Relaxed crystal structures

Sm3Rh2 (R-3), relaxed in PBE:
{"group": "R-3", "cell": {"a": 8.795, "c": 16.667}, "sites": [["Sm", "3a", 0, 0, 0], ["Sm", "6c", 0, 0, 0.2033], ["Sm", "18f", 0.0148, 0.2596, 0.5937], ["Rh", "18f", 0.0205, 0.6142, 0.5696]]}

Sm7Rh3 (P63mc), relaxed in PBE:
{"group": "P6_3mc", "cell": {"a": 10.008, "c": 6.311}, "sites": [["Sm", "2b", "1/3", "2/3", 0.035], ["Sm", "6c", 0.1244, 0.8756, 0.2484], ["Sm", "6c", 0.5405, 0.4595, 0.0571], ["Rh", "6c", 0.8107, 0.1893, 0.3122]]}

SmRhIn (P-62m), relaxed in PBE:
{"group": "P-62m", "cell": {"a": 7.599, "c": 4.004}, "sites": [["Sm", "3f", 0.5915, 0, 0], ["In", "3g", 0.2537, 0, 0.5], ["Rh", "1a", 0, 0, 0], ["Rh", "2d", "1/3", "2/3", 0.5]]}

Sm3Rh (Pnma), relaxed in PBE:
{"group": "Pnma", "cell": {"a": 7.27, "b": 9.819, "c": 6.414}, "sites": [["Sm", "4c", 0.0358, 0.25, 0.8561], ["Sm", "8d", 0.1765, 0.0654, 0.3299], ["Rh", "4c", 0.8801, 0.25, 0.4361]]}

Sm2RhIn (Fm-3m), relaxed in PBE:
{"group": "Fm-3m", "cell": {"a": 7.356}, "sites": [["Sm", "8c", 0.25, 0.25, 0.25], ["Rh", "4a", 0, 0, 0], ["In", "4b", 0.5, 0.5, 0.5]]}

Sm2RhCd (Fm-3m), relaxed in PBE:
{"group": "Fm-3m", "cell": {"a": 7.299}, "sites": [["Sm", "8c", 0.25, 0.25, 0.25], ["Rh", "4a", 0, 0, 0], ["Cd", "4b", 0.5, 0.5, 0.5]]}

Sm2RhZn (Fm-3m), relaxed in PBE:
{"group": "Fm-3m", "cell": {"a": 7.132}, "sites": [["Sm", "8c", 0.25, 0.25, 0.25], ["Rh", "4a", 0, 0, 0], ["Zn", "4b", 0.5, 0.5, 0.5]]}

Sm2RhAu (Fm-3m), relaxed in PBE:
{"group": "Fm-3m", "cell": {"a": 7.177}, "sites": [["Sm", "8c", 0.25, 0.25, 0.25], ["Rh", "4a", 0, 0, 0], ["Au", "4b", 0.5, 0.5, 0.5]]}

SmRhTe (F-43m), relaxed in PBE:
{"group": "F-43m", "cell": {"a": 6.613}, "sites": [["Sm", "4a", 0, 0, 0], ["Te", "4b", 0.5, 0.5, 0.5], ["Rh", "4c", 0.25, 0.25, 0.25]]}

SmRhBi (Pnma), relaxed in PBE:
{"group": "Pnma", "cell": {"a": 7.388, "b": 4.74, "c": 8.072}, "sites": [["Sm", "4c", 0.0118, 0.25, 0.6971], ["Rh", "4c", 0.2915, 0.25, 0.4198], ["Bi", "4c", 0.1846, 0.25, 0.0906]]}

SmRhBi (F-43m), relaxed in PBE:
{"group": "F-43m", "cell": {"a": 6.753}, "sites": [["Sm", "4a", 0, 0, 0], ["Bi", "4b", 0.5, 0.5, 0.5], ["Rh", "4c", 0.25, 0.25, 0.25]]}

Sm2RhAg (Fm-3m), relaxed in PBE:
{"group": "Fm-3m", "cell": {"a": 7.197}, "sites": [["Sm", "8c", 0.25, 0.25, 0.25], ["Rh", "4a", 0, 0, 0], ["Ag", "4b", 0.5, 0.5, 0.5]]}
